Relaxed structures: bilayer Na2Pt(OH)6

The layers stand free in vacuum.

One layer alone (6 H, 2 Na, 6 O and 1 Pt atoms), relaxed in r2SCAN+rVV10:
15
Lattice="5.7132 0 0 -2.8566 4.9478 0 0 0 22.68" pbc="T T F"
H 1.379 0.809 11.802
H 4.323 0.79 11.802
H 2.867 3.349 11.802
O 4.071 0.158 12.485
O 0.958 1.343 12.485
O 3.541 3.447 12.485
Na 0 3.299 13.275
Pt 0 0 13.635
Na 2.857 1.649 13.995
O -0.685 1.501 14.784
O 1.899 3.604 14.784
O -1.214 4.791 14.784
H -0.015 1.599 15.47
H 1.479 4.135 15.47
H -1.464 4.161 15.47
